Relaxed surfaces of AcFe9Si4 (P63/mmc)

Miller indices refer to the conventional cell with roughly a = 4.0 Å, c = 27.7 Å. A slab's termination, or an adsorbate's site, needn't be the most stable one. Unless it was free, the lattice is the bulk crystal's, which may come from another functional.

A (0001) slab with Ac beyond the crystal's formula (Ac3Fe18Si8, net moment 38.7 μB), relaxed in r2SCAN:
29
Lattice="3.992 0 0 -1.996 3.4572 0 0 0 43.5382" pbc="T T F"
Ac 1.996 1.152 8.085
Si 0 0 10.147
Fe 0 2.305 10.69
Fe 1.996 1.152 11.532
Fe 0 0 12.441
Si 0 2.305 13.164
Fe 1.996 1.152 14.032
Fe 0 0 14.825
Fe 0 2.305 15.639
Si 1.996 1.152 16.518
Fe 0 0 17.202
Fe 0 2.305 18.127
Fe 1.996 1.152 18.978
Si 0 0 19.508
Ac 0 2.305 21.769
Si 0 0 24.031
Fe 1.996 1.152 24.561
Fe 0 2.305 25.411
Fe 0 0 26.336
Si 1.996 1.152 27.02
Fe 0 2.305 27.899
Fe 0 0 28.713
Fe 1.996 1.152 29.507
Si 0 2.305 30.374
Fe 0 0 31.097
Fe 1.996 1.152 32.007
Fe 0 2.305 32.849
Si 0 0 33.391
Ac 1.996 1.152 35.453
